Relaxed structures from a DFT study of interstitial Cl in amorphous In-Zn oxide (In:Zn = 1:3)

They can include metastable forms and reference structures, such as a clean host or a free molecule. Learned potentials proposed many of the starting structures, and made any amorphous part.

A periodic cell (ClIn18O81Zn54, charge -1), relaxed in r2SCAN:
154
Lattice="12.4215 0 0 0 12.4215 0 0 0 12.4215" pbc="T T T"
In 9.186 1.04 0.055
Zn 7.386 4.183 0.145
O 3.298 7.193 0.187
Zn 4.854 11.227 0.187
O 10.429 6.573 0.297
Zn 1.387 6.943 0.29
O 6.086 0.406 0.6
Zn 10.542 4.552 0.632
O 1.662 4.722 0.6
In 3.837 4.936 0.564
O 1.017 10.262 0.626
O 10.242 11.759 0.567
Zn 0.913 2.582 0.679
O 0.117 0.689 0.77
O 5.382 9.328 0.804
In 4.393 1.574 1.151
O 7.643 7.002 1.476
In 1.88 12.132 1.462
O 8.774 4.29 1.593
O 8.14 10.677 1.595
O 2.409 1.824 1.698
O 11.763 3.412 1.679
O 5.013 3.493 1.755
Zn 11.077 7.547 1.782
Zn 6.205 5.789 1.999
O 0.529 6.993 1.961
In 4.064 8.181 2.002
O 3.948 11.902 1.993
O 8.714 1.211 2.123
In 7.143 8.953 2.062
Zn 7.199 12.326 2.18
Zn 11.577 1.298 2.318
Zn 10.022 10.934 2.31
O 4.359 6.146 2.434
Zn 0.662 9.423 2.369
In 0.577 4.965 2.54
O 11.122 9.332 2.576
Zn 8.814 5.946 2.758
Zn 8.424 2.962 2.958
O 2.39 8.691 3.115
O 1.221 11.227 3.304
O 10.465 6.555 3.375
O 2.31 4.297 3.534
O 10.788 12.281 3.507
Zn 2.152 2.317 3.609
Zn 5.063 3.021 3.566
O 5.641 8.588 3.568
O 8.351 8.65 3.716
O 7.17 5.657 3.834
Zn 4.505 12.324 3.804
O 0.342 1.706 3.91
O 6.482 11.971 3.97
O 6.885 2.482 4.098
Zn 3.804 5.532 4.155
Zn 2.62 10.312 4.236
Zn 9.348 0.775 4.292
O 3.85 1.639 4.268
In 10.221 8.537 4.452
Zn 0.112 12.262 4.52
O 9.623 2.766 4.583
O 12.293 4.703 4.563
Zn 1.651 7.779 4.739
Zn 11.569 2.925 4.802
Zn 6.035 10.156 4.778
In 7.207 7.446 5.024
O 4.833 4.247 5.123
Zn 6.797 4.229 5.061
O 12.191 8.018 5.145
O 4.215 10.887 5.085
Zn 11.197 6.146 5.236
Zn 6.652 0.961 5.4
Zn 1.627 4.603 5.426
O 2.65 6.366 5.592
O 9.289 6.888 5.875
O 8.541 0.5 6.032
Zn 3.957 2.716 6.033
O 2.039 9.364 5.951
O 10.339 9.966 5.981
O 7.242 9.307 6.132
O 2.152 3.092 6.398
In 12.405 9.722 6.435
O 0.32 11.802 6.36
O 5.713 6.853 6.545
O 11.269 2.428 6.742
In 9.183 2.677 6.733
O 5.383 1.718 6.824
O 7.436 3.867 6.825
Zn 3.512 10.353 6.802
Zn 3.761 7.334 6.969
In 8.742 10.841 6.958
O 11.795 5.871 7.12
Zn 11.596 0.6 7.348
Cl 6.152 11.524 7.372
Zn 6.497 5.436 7.603
Zn 11.679 3.994 7.853
Zn 1.106 5.99 7.859
In 9.666 6.407 7.864
O 4.498 8.988 7.851
In 6.528 8.457 8.014
Zn 1.707 2.529 8.163
Zn 4.405 0.634 8.325
O 9.83 4.347 8.325
O 10.271 11.82 8.28
In 6.582 2.51 8.363
O 3.18 11.526 8.354
O 2.482 7.054 8.506
O 0.324 9.754 8.492
O 7.66 6.733 8.552
Zn 1.28 11.713 8.591
O 0.522 1.097 8.68
O 8.59 2.054 8.71
O 0.91 4.258 8.802
O 8.002 9.87 8.817
O 3.375 2.117 9.092
O 5.858 4.333 9.165
O 10.464 7.49 9.413
Zn 1.067 8.293 9.472
Zn 4.048 10.085 9.459
Zn 11.307 10.634 9.503
Zn 9.356 0.487 9.579
O 5.988 0.892 9.586
Zn 6.873 11.444 9.799
Zn 4.246 3.626 10.023
Zn 9.209 8.828 9.974
O 5.514 7.474 10.123
In 9.465 3.561 10.252
Zn 6.615 5.851 10.373
O 2.637 9.108 10.397
In 3.487 7.109 10.464
O 0.396 11.619 10.534
Zn 12.35 1.173 10.614
O 5.429 10.536 10.719
O 10.459 1.658 10.823
O 3.206 5.035 10.797
O 0.737 6.822 10.848
Zn 2.941 1.356 10.88
In 1.05 4.533 10.878
Zn 11.16 6.527 10.892
O 8.283 12.08 10.995
O 8.35 5.261 11.082
O 10.548 9.869 11.052
O 1.3 2.441 11.194
O 11.25 4.502 11.151
Zn 1.952 10.605 11.347
Zn 6.292 1.498 11.373
Zn 6.092 8.807 11.433
O 4.49 2.429 11.632
O 8.029 8.698 11.6
O 7.941 2.563 11.653
O 3.077 12.121 11.888
Zn 8.91 10.486 12.086
Zn 8.572 6.909 12.189
Zn 11.833 11.101 12.24
O 5.856 5.346 12.376

A periodic cell (ClIn18O81Zn54, charge -1), relaxed in HSE06:
154
Lattice="12.4215 0 0 0 12.4215 0 0 0 12.4215" pbc="T T T"
In 9.191 1.033 0.03
Zn 7.408 4.182 0.146
O 3.299 7.189 0.197
Zn 4.853 11.223 0.188
O 10.435 6.584 0.306
Zn 1.394 6.911 0.299
O 6.072 0.408 0.601
Zn 10.545 4.565 0.636
O 1.678 4.715 0.597
In 3.843 4.94 0.577
O 1.008 10.274 0.622
O 10.233 11.757 0.555
Zn 0.898 2.564 0.673
O 0.108 0.679 0.78
O 5.375 9.322 0.818
In 4.373 1.564 1.128
In 1.876 12.132 1.448
O 7.647 7.03 1.485
O 8.777 4.303 1.608
O 8.136 10.67 1.593
O 2.397 1.809 1.686
O 11.771 3.424 1.677
O 4.953 3.467 1.748
Zn 11.097 7.531 1.812
Zn 6.208 5.826 2.005
O 0.531 6.948 1.968
In 4.06 8.181 2.007
O 3.935 11.914 1.983
O 8.729 1.214 2.083
In 7.138 8.963 2.077
Zn 7.21 12.334 2.167
Zn 11.574 1.285 2.325
Zn 10.023 10.932 2.297
O 4.36 6.157 2.436
Zn 0.658 9.46 2.373
In 0.593 4.941 2.538
O 11.124 9.332 2.587
Zn 8.807 5.959 2.764
Zn 8.444 2.942 2.949
O 2.385 8.691 3.106
O 1.235 11.242 3.295
O 10.444 6.582 3.404
O 2.309 4.288 3.532
O 10.778 12.273 3.512
Zn 2.155 2.307 3.592
Zn 5.066 3.01 3.558
O 5.641 8.595 3.561
O 8.347 8.664 3.729
O 7.17 5.679 3.846
Zn 4.503 12.32 3.792
O 0.334 1.712 3.913
O 6.481 11.982 3.959
O 6.893 2.488 4.084
Zn 3.804 5.529 4.154
Zn 2.616 10.305 4.234
Zn 9.367 0.768 4.33
O 3.848 1.634 4.264
In 10.214 8.545 4.459
Zn 0.118 12.265 4.509
O 9.625 2.75 4.594
O 12.292 4.711 4.554
Zn 11.572 2.936 4.815
Zn 1.65 7.792 4.752
Zn 6.035 10.164 4.771
In 7.221 7.456 5.03
O 4.837 4.241 5.106
Zn 6.794 4.229 5.051
O 4.213 10.885 5.075
Zn 11.216 6.165 5.247
O 12.185 8.037 5.153
Zn 6.656 0.966 5.392
Zn 1.63 4.604 5.412
O 2.655 6.373 5.586
O 9.29 6.903 5.898
O 2.025 9.385 5.948
O 8.534 0.493 6.049
Zn 3.959 2.715 6.017
O 10.33 9.962 5.989
O 7.241 9.314 6.128
O 0.295 11.797 6.35
O 2.164 3.121 6.415
In 12.394 9.728 6.436
O 5.735 6.846 6.541
In 9.178 2.686 6.737
O 5.388 1.72 6.824
O 11.25 2.438 6.754
O 7.441 3.867 6.815
Zn 3.526 10.343 6.795
Zn 3.78 7.306 6.979
In 8.743 10.838 6.962
O 11.808 5.872 7.13
Zn 11.591 0.603 7.347
Cl 6.149 11.518 7.368
Zn 6.523 5.437 7.616
O 4.516 8.973 7.844
Zn 11.666 4.007 7.864
Zn 1.115 5.965 7.895
In 9.665 6.413 7.872
In 6.541 8.461 7.989
Zn 1.716 2.535 8.169
Zn 4.412 0.631 8.327
O 9.821 4.364 8.341
O 10.259 11.828 8.28
In 6.58 2.51 8.352
O 3.188 11.514 8.35
O 2.492 7.044 8.52
O 0.32 9.748 8.481
O 7.659 6.753 8.554
Zn 1.286 11.708 8.572
O 0.53 1.09 8.662
O 8.583 2.078 8.7
O 0.895 4.246 8.828
O 8 9.868 8.796
O 3.379 2.112 9.092
O 5.864 4.321 9.163
O 10.45 7.476 9.421
Zn 1.092 8.298 9.466
Zn 4.055 10.066 9.451
Zn 11.309 10.64 9.489
Zn 9.34 0.507 9.567
O 6.002 0.898 9.572
Zn 6.863 11.436 9.792
Zn 4.251 3.62 10.031
Zn 9.197 8.821 9.971
O 5.495 7.454 10.152
In 9.462 3.573 10.257
Zn 6.604 5.842 10.385
O 2.643 9.103 10.405
In 3.48 7.099 10.483
O 0.395 11.62 10.521
Zn 12.346 1.177 10.583
O 5.429 10.525 10.717
O 10.454 1.667 10.811
O 3.211 5.031 10.809
O 0.746 6.806 10.849
Zn 2.936 1.358 10.879
In 1.056 4.526 10.892
Zn 11.171 6.524 10.899
O 10.535 9.881 11.03
O 8.274 12.088 10.984
O 8.347 5.266 11.087
O 1.29 2.438 11.192
O 11.248 4.497 11.155
Zn 1.945 10.605 11.346
Zn 6.301 1.487 11.37
Zn 6.087 8.8 11.442
O 4.497 2.407 11.62
O 7.954 2.562 11.647
O 8.025 8.697 11.591
O 3.072 12.117 11.886
Zn 8.902 10.489 12.074
Zn 8.581 6.92 12.204
Zn 11.824 11.103 12.221
O 5.863 5.331 12.414
